Relaxed point defects in HfSn4O10 (Cmmm)

Each is one defect in a periodic cell, named by the atoms that it adds and removes. Nearby atoms may have rearranged, and its site needn't be the most stable one. Unless it was free, the lattice is the bulk crystal's, which may come from another functional.

Hf in place of one O atom (Hf9O79Sn32, charge +2), loosely relaxed in r2SCAN:
120
Lattice="-6.7578 0 6.4065 6.7578 0 6.4065 -3.3789 16.8975 0" pbc="T T T"
O -1.27 0.04 1.602
O 1.347 0.026 1.602
Sn -0.116 3.116 1.601
O -2.091 3.425 1.602
O -1.53 6.728 1.602
O -2.092 10.139 1.602
Sn -3.382 13.45 1.601
O -1.313 13.495 1.601
O 0.246 4.668 3.019
O -3.323 1.321 3.209
Sn -3.397 3.37 3.198
O -3.515 5.422 3.206
Sn -0.196 6.863 3.165
O -3.452 8.06 3.213
O -0.084 8.886 3.206
Sn -3.411 10.126 3.193
O 0.061 11.474 3.187
O -3.411 12.183 3.204
Sn 0.001 13.517 3.204
O -3.362 14.793 3.185
O -0.004 15.563 3.216
Hf -3.343 16.82 3.213
O -0.005 2.028 3.262
O -1.984 3.464 4.728
O 1.223 6.781 4.736
O 1.345 0.009 4.806
O -4.643 3.27 4.818
O 2.115 3.27 4.791
Sn 0.081 3.409 4.792
O -1.396 6.615 4.782
Sn -3.477 6.721 4.79
Sn 3.281 6.722 4.82
Sn -6.788 10.201 4.797
O -4.734 10.2 4.785
Sn -0.031 10.201 4.812
O 2.024 10.2 4.825
O -2.077 10.29 4.756
O -5.446 13.509 4.796
Sn -3.38 13.5 4.797
O -1.315 13.505 4.806
O 1.312 13.509 4.814
Hf -6.723 16.854 4.782
O -4.66 16.865 4.799
Hf 0.035 16.854 4.829
O -5.535 6.781 4.874
O -3.193 8.232 6.114
O -6.762 2.028 6.347
Sn -3.224 3.256 6.34
Sn -3.398 10.253 6.343
Hf 0.026 0.021 6.404
O -3.281 1.268 6.407
O 3.435 1.321 6.401
O -0.021 2.105 6.395
Sn 3.361 3.37 6.412
O 0.034 4.716 6.388
O -3.61 5.307 6.392
O 3.242 5.422 6.404
Sn -0.048 6.773 6.374
Sn -6.953 6.864 6.445
O 3.306 8.06 6.398
O -0.05 8.826 6.369
O -6.842 8.886 6.404
Sn 3.347 10.126 6.417
O -0.071 11.447 6.446
O -6.697 11.474 6.422
O -3.393 12.249 6.445
O 3.347 12.183 6.406
Sn -6.757 13.517 6.405
Sn -0.005 13.51 6.415
O 3.395 14.793 6.424
O -3.364 14.85 6.377
O -6.761 15.563 6.394
O 0.027 15.572 6.424
Hf -10.101 16.82 6.397
O -6.512 4.667 6.59
O 1.34 0.035 8.008
Hf 3.41 0.001 8.008
O -4.629 3.291 8.008
O 2.065 3.339 8.008
O -2.026 3.42 8.008
Sn 0.031 3.404 8.008
Hf -4.88 5.341 8.008
O -1.324 6.805 8.008
O 1.213 6.78 8.008
Sn 3.218 6.766 8.008
Sn -3.223 7.521 8.008
O -2.134 9.943 8.008
O -4.677 9.985 8.008
Sn -0.029 10.102 8.008
O 2.028 10.105 8.008
Sn -6.78 10.192 8.008
O 1.311 13.502 8.008
O -5.441 13.571 8.008
Sn -3.383 13.601 8.008
O -1.325 13.553 8.008
Hf -6.721 16.824 8.009
O -4.658 16.875 8.008
Hf 0.026 0.02 9.613
O -3.281 1.268 9.61
O -0.021 2.105 9.621
O 0.034 4.716 9.628
O -3.609 5.307 9.626
Sn -0.048 6.773 9.642
O -0.049 8.826 9.648
O -0.071 11.448 9.57
O -3.393 12.249 9.571
Sn -0.005 13.51 9.601
O -3.364 14.85 9.639
O 0.027 15.572 9.593
Sn -3.223 3.256 9.677
Sn -3.398 10.253 9.673
O -3.193 8.232 9.902
O 1.345 0.009 11.211
Sn 0.081 3.409 11.224
O -1.396 6.615 11.234
Sn -3.38 13.5 11.219
O -1.315 13.505 11.21
O -4.66 16.865 11.217
O -1.984 3.464 11.288
O -2.076 10.29 11.26

Hf in place of one O atom (Hf9O79Sn32, charge +4), loosely relaxed in r2SCAN:
120
Lattice="-6.7578 0 6.4065 6.7578 0 6.4065 -3.3789 16.8975 0" pbc="T T T"
Sn -1.272 1.978 1.592
O -2.193 3.697 1.596
O -1.46 6.739 1.6
O -2.113 10.111 1.601
Sn -3.293 13.443 1.599
O -1.226 13.572 1.599
O -4.477 16.864 1.598
O -1.849 16.878 1.599
O -2.979 1.382 3.018
O 0.039 2.044 3.128
Sn -3.508 3.466 3.238
O 0.062 4.769 3.189
O -3.577 5.485 3.233
O -3.447 8.06 3.226
O -0.098 8.858 3.194
Sn -3.424 10.127 3.204
O -0.008 11.458 3.207
O -3.336 12.177 3.204
Sn 0.082 13.503 3.213
O -3.239 14.791 3.202
Sn -0.276 6.869 3.27
O 0.139 15.582 3.279
Hf -3.008 16.766 3.272
O 2.053 3.249 4.733
O -4.46 16.891 4.743
Hf -3.111 0.019 4.784
Hf 3.647 0.013 4.818
Sn -0.022 3.383 4.754
O -2.094 3.455 4.789
O -5.617 6.821 4.845
Sn -3.579 6.774 4.832
O 1.143 6.826 4.763
Sn 3.179 6.776 4.778
O -4.741 10.149 4.806
O -2.112 10.125 4.81
O 2.017 10.146 4.801
Sn -6.806 10.154 4.791
Sn -0.048 10.155 4.816
O -5.359 13.469 4.797
Sn -3.299 13.463 4.815
O -1.237 13.511 4.809
O 1.399 13.47 4.808
O 1.556 0.091 4.878
O -4.705 3.247 4.861
O -1.51 6.665 4.88
Sn -7.03 6.868 6.341
O -6.619 15.583 6.323
O 0.152 15.557 6.344
Hf -9.761 16.762 6.329
Hf 0.14 0.015 6.4
O -3.172 1.256 6.433
O -0.003 2.086 6.372
Sn 3.24 3.466 6.364
O 0.05 4.696 6.361
O -6.683 4.764 6.429
O 3.174 5.485 6.373
Sn -0.083 6.751 6.406
O -3.491 8.09 6.387
O 3.31 8.061 6.383
O -0.083 8.799 6.391
O -6.855 8.858 6.413
Sn 3.334 10.127 6.403
Sn -3.429 10.173 6.404
O -0.032 11.424 6.437
O -6.766 11.458 6.4
O -3.316 12.211 6.441
O 3.421 12.177 6.4
Sn -6.677 13.504 6.391
Sn 0.084 13.46 6.397
O -3.279 14.848 6.377
O 3.52 14.788 6.402
O -6.72 2.032 6.464
Sn -3.3 3.286 6.455
O 3.779 1.384 6.584
O -3.759 5.415 6.57
O 1.474 0.054 8.005
O 2.035 3.29 8.007
Sn 0.032 3.407 8.006
O -1.961 3.473 8.004
Hf -5.515 4.667 8.022
O -5.604 6.699 8.007
O -1.39 6.675 8.008
O 1.203 6.773 8.009
Sn 3.233 6.804 8.006
Sn -3.378 6.932 8.005
O -2.124 10.038 8.007
O -4.744 10.122 8.007
Sn -0.047 10.081 8.008
O 2.022 10.103 8.007
Sn -6.812 10.186 8.007
O -5.374 13.587 8.005
Sn -3.302 13.554 8.006
O 1.397 13.553 8.005
O -1.219 13.654 8.005
Hf 0.048 16.625 8.006
Hf -6.54 16.773 8.004
O -4.512 16.86 8.002
O -3.769 5.406 9.435
Hf 0.136 0.016 9.608
O -3.166 1.257 9.578
O -0.01 2.085 9.638
Sn -3.279 3.284 9.562
Sn -0.085 6.752 9.609
O -3.486 8.085 9.627
O -0.083 8.799 9.624
Sn -3.428 10.172 9.61
O -0.032 11.424 9.576
O -3.317 12.21 9.57
Sn 0.084 13.46 9.613
O -3.28 14.848 9.632
O 0.048 4.696 9.653
O 0.154 15.558 9.668
O 1.555 0.091 11.127
O -1.51 6.657 11.138
O -2.088 3.464 11.231
O -2.112 10.124 11.204
Sn -3.299 13.462 11.194
O -1.236 13.511 11.201
Sn -0.016 3.383 11.259
O -4.46 16.881 11.267

Hf in place of one O atom (Hf9O79Sn32, charge +6), loosely relaxed in r2SCAN:
120
Lattice="-6.7578 0 6.4065 6.7578 0 6.4065 -3.3789 16.8975 0" pbc="T T T"
Hf -3.358 16.784 0.001
O -1.286 0.077 1.6
Sn -0.196 3.211 1.598
O -2.099 3.56 1.599
O -1.327 6.555 1.6
O -2.174 10.111 1.6
Sn -3.453 13.415 1.6
O -1.384 13.45 1.6
O -2.045 16.847 1.599
O 0.526 4.68 2.941
O -3.299 1.354 3.214
O 0.175 2.052 3.159
Sn -3.375 3.383 3.174
O -3.463 5.437 3.235
Sn -0.144 6.864 3.235
O -3.304 8.007 3.243
O -0.224 8.855 3.226
Sn -3.452 10.082 3.204
O -0.06 11.427 3.23
O -3.497 12.122 3.215
Sn -0.073 13.501 3.209
O -3.429 14.762 3.182
O -0.032 15.568 3.226
Hf -3.358 16.783 3.199
O -1.78 3.52 4.552
Sn 0.276 3.32 4.746
O 2.286 3.289 4.742
Sn 3.397 6.715 4.741
O 1.324 6.796 4.696
O -4.894 9.96 4.718
O -1.303 0.001 4.786
O 1.32 0.038 4.806
Sn -6.959 10.148 4.776
Sn -0.201 10.147 4.829
O -5.523 13.504 4.79
Sn -3.461 13.472 4.795
O -1.393 13.477 4.811
O 1.234 13.505 4.816
Hf -6.75 16.846 4.775
Hf 0.008 16.846 4.83
O -4.472 3.286 4.862
O -1.298 6.569 4.869
Sn -3.36 6.716 4.865
O -5.435 6.797 4.91
O 1.864 9.959 4.888
O -2.239 10.14 4.857
Sn -2.86 3.222 6.183
Sn -3.677 10.195 6.336
O -3.309 1.323 6.438
O 3.459 1.354 6.391
O -6.584 2.051 6.446
O -0.112 2.09 6.364
Sn 3.383 3.382 6.429
O 0.201 4.618 6.354
O -3.427 5.233 6.427
O 3.296 5.436 6.37
Sn 0.176 6.64 6.37
Sn -6.905 6.864 6.37
O 3.456 8.007 6.363
O -3.349 8.061 6.435
O -6.983 8.855 6.379
Sn 3.306 10.081 6.402
O -6.819 11.428 6.375
O -0.096 11.429 6.396
O 3.261 12.122 6.393
O -3.53 12.183 6.414
Sn -6.831 13.501 6.397
Sn -0.079 13.539 6.407
O -3.413 14.8 6.393
O 3.328 14.762 6.425
O -6.79 15.568 6.378
O -0.029 15.594 6.433
Hf -3.382 16.841 6.402
O -0.356 8.705 6.562
O -6.231 4.68 6.663
Hf 3.386 0.035 8.006
O 1.312 0.088 8.006
Sn 0.09 3.319 8.005
O 2.097 3.308 8.005
O -2.023 3.438 8.006
Hf -4.619 5.42 8.005
O -1.151 6.395 8.006
Sn 3.394 6.743 8.006
O 1.381 6.81 8.005
O -5.549 7.071 8.004
Sn -2.099 8.095 8.007
O -4.854 10.047 8.006
O 2.005 9.957 8.006
O -2.231 10.103 8.007
Sn -6.907 10.196 8.006
Sn 0.035 10.27 8.006
O 1.229 13.431 8.006
O -5.527 13.515 8.006
Sn -3.467 13.515 8.008
O -1.397 13.46 8.006
Hf -6.745 16.791 8.006
O -4.684 16.874 8.006
O -0.354 8.704 9.449
O -3.308 1.322 9.573
O -0.115 2.092 9.647
O -3.425 5.232 9.583
Sn 0.179 6.641 9.64
O -3.349 8.06 9.577
O -0.094 11.429 9.616
O -3.531 12.183 9.601
Sn -0.079 13.539 9.605
O -3.413 14.8 9.621
O -0.029 15.594 9.578
Hf -3.382 16.842 9.609
O 0.202 4.619 9.657
Sn -3.678 10.195 9.677
Sn -2.859 3.22 9.829
O -1.298 6.57 11.14
O -1.303 -0.001 11.226
O 1.32 0.039 11.205
O -2.238 10.14 11.156
Sn -3.461 13.472 11.219
O -1.393 13.476 11.202
Sn 0.275 3.322 11.267
O -1.78 3.522 11.459

Hf in place of one O atom (Hf9O79Sn32, charge +3, atomic moments summing to 0.8 μB), loosely relaxed in r2SCAN:
120
Lattice="-6.7578 0 6.4065 6.7578 0 6.4065 -3.3789 16.8975 0" pbc="T T T"
O 1.353 0.027 1.602
O -1.263 0.056 1.602
Sn -0.091 3.128 1.602
O -2.059 3.433 1.602
O -1.465 6.726 1.602
O -2.135 10.128 1.602
Sn -3.398 13.448 1.602
O -1.33 13.498 1.602
O 0.303 4.698 3.008
O -3.316 1.325 3.216
Sn -3.364 3.364 3.198
O -3.469 5.418 3.197
Sn -0.146 6.878 3.176
O -3.432 8.053 3.219
O -0.1 8.896 3.21
Sn -3.445 10.125 3.195
O -0.01 11.475 3.204
O -3.415 12.177 3.208
Sn -0.02 13.523 3.206
O -3.38 14.792 3.182
O 0.004 15.565 3.213
Hf -3.337 16.819 3.212
O 0.029 2.04 3.259
O -1.945 3.49 4.727
O 1.258 6.749 4.744
O 1.353 0.005 4.804
O -4.597 3.327 4.837
O 2.161 3.327 4.773
Sn 0.121 3.406 4.789
Sn -3.443 6.699 4.783
O -1.367 6.652 4.802
Sn 3.315 6.699 4.827
Sn -6.862 10.199 4.785
O -4.807 10.207 4.75
O -2.15 10.216 4.795
Sn -0.104 10.199 4.824
O -5.465 13.484 4.793
Sn -3.399 13.506 4.794
O -1.334 13.511 4.81
O 1.293 13.484 4.816
Hf -6.715 16.849 4.782
Hf 0.042 16.849 4.828
O -4.652 16.877 4.798
O -5.5 6.749 4.866
O 1.951 10.207 4.859
O -3.433 8.197 6.155
Sn -3.171 3.26 6.34
Sn -3.523 10.259 6.331
Hf 0.034 0.015 6.402
O -3.274 1.277 6.406
O 3.442 1.325 6.395
O -6.729 2.04 6.351
O 0.011 2.105 6.389
Sn 3.393 3.364 6.412
O 0.076 4.707 6.389
O -3.536 5.368 6.437
O 3.289 5.418 6.413
Sn 0.032 6.752 6.371
Sn -6.905 6.878 6.434
O 3.326 8.053 6.391
O -0.102 8.803 6.383
O -6.858 8.896 6.4
Sn 3.313 10.125 6.415
O -6.767 11.474 6.405
O -3.395 12.242 6.448
O 3.343 12.177 6.402
Sn -6.778 13.522 6.404
Sn -0.026 13.512 6.417
O -3.387 14.847 6.376
O 3.377 14.792 6.428
O -6.753 15.565 6.398
O 0.035 15.574 6.426
Hf -10.095 16.819 6.398
O -0.158 11.434 6.464
O -6.455 4.698 6.602
O 1.347 0.031 8.008
Hf 3.417 0 8.009
O -4.599 3.333 8.008
O 2.1 3.342 8.008
O -1.99 3.428 8.008
Sn 0.071 3.389 8.008
Hf -4.814 5.368 8.008
O -1.252 6.715 8.008
O 1.271 6.79 8.008
Sn 3.279 6.767 8.008
Sn -2.987 7.647 8.008
O -2.219 9.764 8.008
O -4.751 10.063 8.008
Sn -0.051 10.09 8.008
O 1.997 10.087 8.008
Sn -6.842 10.212 8.008
O -5.459 13.54 8.008
O 1.291 13.466 8.008
Sn -3.403 13.608 8.008
O -1.345 13.567 8.008
Hf -6.714 16.829 8.008
O -4.65 16.889 8.008
Hf 0.034 0.015 9.615
O -3.274 1.277 9.611
O 0.011 2.105 9.627
O 0.076 4.707 9.627
O -3.535 5.368 9.579
Sn 0.032 6.752 9.646
O -0.102 8.802 9.633
O -0.158 11.435 9.552
O -3.395 12.242 9.568
Sn -0.026 13.512 9.6
O -3.387 14.847 9.641
O 0.035 15.574 9.59
Sn -3.171 3.259 9.677
Sn -3.523 10.259 9.685
O -3.434 8.197 9.862
O 1.353 0.005 11.213
Sn 0.121 3.406 11.227
O -1.367 6.653 11.214
O -2.15 10.216 11.222
Sn -3.399 13.506 11.222
O -1.334 13.512 11.206
O -4.653 16.878 11.218
O -1.945 3.49 11.29

Hf in place of one O atom (Hf9O79Sn32, charge +5, atomic moments summing to 0.7 μB), loosely relaxed in r2SCAN:
120
Lattice="-6.7578 0 6.4065 6.7578 0 6.4065 -3.3789 16.8975 0" pbc="T T T"
Sn -1.253 1.98 1.597
O -2.183 3.7 1.599
O -1.461 6.728 1.599
O -2.116 10.111 1.6
Sn -3.297 13.448 1.599
O -1.229 13.584 1.599
O -4.476 16.872 1.599
O -1.852 16.883 1.599
O -2.975 1.395 3.017
O 0.086 2.057 3.113
Sn -3.507 3.466 3.209
O 0.073 4.771 3.183
O -3.591 5.482 3.228
O -3.447 8.066 3.218
O -0.096 8.853 3.193
Sn -3.426 10.136 3.204
O -0.01 11.459 3.207
O -3.34 12.182 3.205
Sn 0.078 13.506 3.212
O -3.242 14.793 3.206
Sn -0.284 6.869 3.269
O 0.137 15.606 3.274
Hf -3.005 16.758 3.274
O -1.084 0.015 4.741
O 2.095 3.249 4.738
Sn 0.029 3.382 4.74
O -2.034 3.475 4.703
Hf -3.117 0.014 4.778
Hf 3.64 0.012 4.826
O -5.618 6.797 4.845
Sn -3.585 6.786 4.81
O 1.14 6.798 4.76
Sn 3.173 6.788 4.799
O -4.742 10.134 4.808
O -2.117 10.111 4.813
O 2.016 10.133 4.799
Sn -6.809 10.156 4.791
Sn -0.052 10.156 4.815
O -5.364 13.481 4.799
Sn -3.303 13.461 4.818
O -1.239 13.523 4.809
O 1.394 13.482 4.806
O 1.55 0.103 4.886
O -4.663 3.249 4.864
O -1.519 6.649 4.882
Sn -3.175 3.303 6.34
Sn -7.04 6.867 6.338
O -6.621 15.607 6.329
O 0.151 15.568 6.344
Hf -9.762 16.757 6.329
Hf 0.132 0.006 6.405
O -3.196 1.3 6.432
O -0.034 2.097 6.371
Sn 3.248 3.466 6.397
O 0.015 4.685 6.365
O -6.68 4.769 6.426
O 3.164 5.482 6.379
Sn -0.086 6.753 6.405
O -3.503 8.053 6.389
O 3.31 8.066 6.39
O -0.085 8.794 6.389
O -6.854 8.852 6.412
Sn 3.331 10.136 6.404
Sn -3.432 10.166 6.405
O -0.035 11.423 6.436
O -6.769 11.459 6.399
O -3.319 12.208 6.441
O 3.417 12.182 6.4
Sn -6.681 13.507 6.392
Sn 0.08 13.461 6.397
O 3.516 14.792 6.399
O -3.288 14.852 6.381
O -6.673 2.052 6.488
O 3.781 1.396 6.586
O -3.775 5.324 6.593
O 1.47 0.068 8.006
O 2.016 3.289 8.007
Sn 0.008 3.401 8.006
O -2.032 3.47 8.005
Hf -5.516 4.652 8.011
O -1.398 6.643 8.006
O -5.595 6.671 8.007
O 1.196 6.761 8.007
Sn 3.228 6.813 8.007
Sn -3.378 6.903 8.005
O -2.129 10.018 8.007
O -4.745 10.106 8.007
Sn -0.049 10.081 8.006
O 2.019 10.101 8.007
Sn -6.816 10.188 8.006
Sn -3.306 13.548 8.006
O -5.379 13.596 8.005
O 1.392 13.563 8.006
O -1.222 13.662 8.005
Hf 0.045 16.636 8.006
Hf -6.551 16.788 8.005
O -4.525 16.892 8.005
O -3.78 5.317 9.413
Hf 0.131 0.007 9.605
O -3.195 1.3 9.579
O -0.038 2.098 9.64
O 0.013 4.685 9.647
Sn -0.087 6.753 9.608
O -3.501 8.05 9.624
O -0.086 8.794 9.624
Sn -3.432 10.166 9.608
O -0.036 11.423 9.576
O -3.319 12.207 9.57
Sn 0.08 13.461 9.615
O -3.288 14.852 9.63
Sn -3.168 3.302 9.673
O 0.151 15.569 9.668
O 1.55 0.104 11.123
O -1.52 6.647 11.132
O -2.117 10.11 11.2
Sn -3.302 13.462 11.193
O -1.239 13.524 11.202
O -1.084 0.011 11.27
Sn 0.03 3.382 11.272
O -2.033 3.478 11.312

Sn in place of one O atom (Hf8O79Sn33, charge +2), loosely relaxed in r2SCAN:
120
Lattice="-6.7578 0 6.4065 6.7578 0 6.4065 -3.3789 16.8975 0" pbc="T T T"
O -1.298 0.01 1.602
Sn -0.062 3.303 1.601
O -2.077 3.397 1.602
O -1.356 6.748 1.602
O -2.095 10.103 1.602
Sn -3.398 13.477 1.602
O -1.326 13.504 1.602
O -2.053 16.863 1.602
O -3.36 1.304 3.195
O 0.054 2.058 3.193
Sn -3.384 3.357 3.195
O 0.064 4.692 3.175
O -3.391 5.426 3.196
O -3.381 8.057 3.205
O -0.021 8.809 3.201
Sn -3.412 10.126 3.188
O -0.004 11.432 3.197
O -3.394 12.182 3.194
Sn -0.017 13.5 3.206
O -3.399 14.805 3.191
O 0.01 15.552 3.225
Hf -3.368 16.859 3.203
Sn -0.16 6.767 3.258
O -4.783 10.234 4.732
O -1.303 0.012 4.799
O -4.66 3.289 4.799
O 2.098 3.289 4.81
O -2.006 3.368 4.751
Sn 0.054 3.366 4.801
Sn -3.415 6.72 4.786
Sn 3.343 6.719 4.824
O -5.474 6.754 4.849
O 1.284 6.754 4.761
Sn -6.831 10.156 4.79
O -2.113 10.225 4.777
Sn -0.073 10.156 4.82
O -5.463 13.46 4.796
Sn -3.397 13.506 4.786
O -1.334 13.498 4.803
O 1.295 13.459 4.814
Hf -6.748 16.874 4.79
O -2.057 16.892 4.804
Hf 0.01 16.874 4.82
O -1.354 6.705 4.872
O 1.975 10.234 4.877
O -3.41 8.25 6.119
Sn -3.277 3.288 6.35
O -3.482 5.33 6.302
Sn -3.5 10.265 6.318
Hf 0.007 0.009 6.404
O -3.369 1.285 6.435
O 3.398 1.304 6.415
O -6.704 2.058 6.416
O -0.012 2.079 6.412
Sn 3.374 3.357 6.415
O -6.695 4.692 6.434
O 0.051 4.692 6.394
O 3.367 5.426 6.414
Sn 0.086 6.736 6.39
Sn -6.918 6.767 6.352
O 3.377 8.057 6.405
O -6.78 8.809 6.409
O -0.055 8.802 6.4
Sn 3.346 10.126 6.422
O -6.761 11.432 6.412
O -0.138 11.43 6.45
O -3.376 12.243 6.439
O 3.364 12.182 6.415
Sn -6.775 13.5 6.404
Sn -0.027 13.505 6.411
O -3.405 14.835 6.374
O 3.358 14.805 6.419
O -6.748 15.552 6.385
O 0.016 15.561 6.402
Hf -10.125 16.859 6.407
O -2.05 3.385 8.008
Sn 0.02 3.39 8.008
O 2.069 3.367 8.008
O -4.671 3.594 8.008
Sn -4.635 5.747 8.008
O -1.156 6.714 8.008
O 1.35 6.769 8.008
Sn 3.358 6.757 8.008
Sn -2.848 7.737 8.008
O -2.173 9.81 8.008
Sn -6.803 10.146 8.008
O -4.718 10.096 8.008
Sn -0.012 10.112 8.008
O 2.032 10.104 8.008
O -5.457 13.507 8.008
O 1.288 13.467 8.008
Sn -3.401 13.596 8.008
O -1.344 13.562 8.008
Hf -6.744 16.815 8.008
O -4.681 16.873 8.008
O -2.06 16.885 8.008
Hf 0.01 16.876 8.008
Hf 0.007 0.009 9.613
O -3.369 1.285 9.582
O -0.012 2.079 9.605
O 0.051 4.691 9.622
Sn 0.086 6.736 9.626
O -0.056 8.802 9.617
O -0.138 11.43 9.566
O -3.376 12.243 9.577
Sn -0.027 13.505 9.605
O -3.406 14.835 9.642
O 0.016 15.561 9.615
Sn -3.278 3.288 9.666
O -3.482 5.33 9.714
Sn -3.5 10.265 9.699
O -3.411 8.25 9.897
O -1.354 6.704 11.144
O -1.303 0.012 11.217
Sn 0.054 3.366 11.215
O -2.113 10.225 11.239
Sn -3.397 13.506 11.23
O -1.334 13.498 11.213
O -2.057 16.892 11.212
O -2.006 3.368 11.265

Sn in place of one O atom (Hf8O79Sn33, charge +4), loosely relaxed in r2SCAN:
120
Lattice="-6.7578 0 6.4065 6.7578 0 6.4065 -3.3789 16.8975 0" pbc="T T T"
O -1.306 0.035 1.602
Sn -0.026 3.317 1.601
O -2.036 3.456 1.602
O -1.259 6.738 1.602
O -2.144 10.097 1.602
O -1.373 13.441 1.602
Sn -3.444 13.452 1.602
O -2.064 16.864 1.602
O -3.353 1.338 3.217
O 0.075 2.073 3.188
Sn -3.342 3.381 3.206
O 0.136 4.745 3.168
O -3.341 5.468 3.233
O -3.302 8.042 3.237
O -0.088 8.797 3.208
Sn -3.433 10.108 3.202
O -0.067 11.406 3.23
O -3.464 12.144 3.213
Sn -0.061 13.502 3.209
O -3.435 14.786 3.179
O -0.018 15.554 3.218
Hf -3.375 16.849 3.201
Sn -0.16 6.776 3.3
Sn 3.396 6.754 4.741
O 1.333 6.857 4.749
O -4.867 10.008 4.713
O -1.309 0.002 4.8
Sn 0.104 3.343 4.794
O -4.606 3.378 4.83
O -1.957 3.437 4.763
O 2.151 3.378 4.779
Sn -6.929 10.118 4.782
O -2.208 10.125 4.848
Sn -0.171 10.118 4.828
O -5.509 13.479 4.797
Sn -3.446 13.512 4.789
O -1.381 13.478 4.806
O 1.249 13.479 4.813
Hf -6.756 16.88 4.798
O -2.066 16.882 4.8
Hf 0.002 16.88 4.811
O -1.309 6.722 4.937
Sn -3.362 6.754 4.868
O -5.425 6.856 4.86
O 1.891 10.008 4.897
Sn -6.918 6.776 6.31
Sn -3.656 10.233 6.333
O -3.366 1.303 6.43
O 3.405 1.338 6.393
O -6.683 2.073 6.421
O 0.03 2.061 6.396
Sn -3.222 3.304 6.363
Sn 3.416 3.381 6.404
O -6.622 4.745 6.441
O 0.155 4.654 6.391
O -3.393 5.403 6.412
O 3.417 5.468 6.377
Sn 0.181 6.654 6.4
O 3.455 8.042 6.373
O -6.846 8.797 6.402
Sn 3.325 10.108 6.408
O -6.825 11.406 6.379
O -0.087 11.444 6.375
O 3.294 12.144 6.398
O -3.494 12.209 6.403
Sn -6.819 13.502 6.401
Sn -0.068 13.553 6.403
O -3.415 14.805 6.397
O 3.323 14.786 6.432
O -6.776 15.554 6.392
O -0.014 15.588 6.424
Hf 3.382 16.849 6.409
Hf -3.377 16.873 6.405
O -3.394 8.134 6.469
O -0.327 8.75 6.582
O 1.313 0.007 8.008
Hf 3.38 0.035 8.008
Sn 0.079 3.329 8.008
O -1.99 3.382 8.008
O 2.124 3.405 8.008
O -4.633 3.625 8.008
Sn -4.599 5.776 8.008
O -1.151 6.46 8.008
Sn 3.438 6.748 8.008
O 1.415 6.828 8.008
Sn -2.093 8.153 8.008
O 2.023 10.015 8.008
O -4.829 10.108 8.008
Sn -6.88 10.164 8.008
O -2.205 10.162 8.008
Sn 0.048 10.323 8.008
O 1.237 13.406 8.008
O -5.512 13.461 8.008
Sn -3.452 13.538 8.009
O -1.383 13.453 8.008
Hf -6.752 16.827 8.008
O -4.688 16.876 8.008
O -0.326 8.75 9.435
O -3.394 8.134 9.547
O -3.366 1.303 9.586
O 0.03 2.061 9.62
O 0.155 4.654 9.625
O -3.393 5.403 9.604
Sn 0.18 6.654 9.616
O -0.087 11.444 9.641
O -3.494 12.208 9.614
Sn -0.068 13.553 9.613
O -3.415 14.805 9.621
O -0.014 15.588 9.593
Hf -3.377 16.873 9.611
Sn -3.223 3.304 9.653
Sn -3.656 10.233 9.683
O -1.309 6.723 11.079
O -1.309 0.002 11.217
Sn 0.104 3.344 11.221
O -2.208 10.125 11.169
Sn -3.446 13.512 11.229
O -1.381 13.478 11.21
O -2.066 16.882 11.217
O -1.957 3.437 11.253
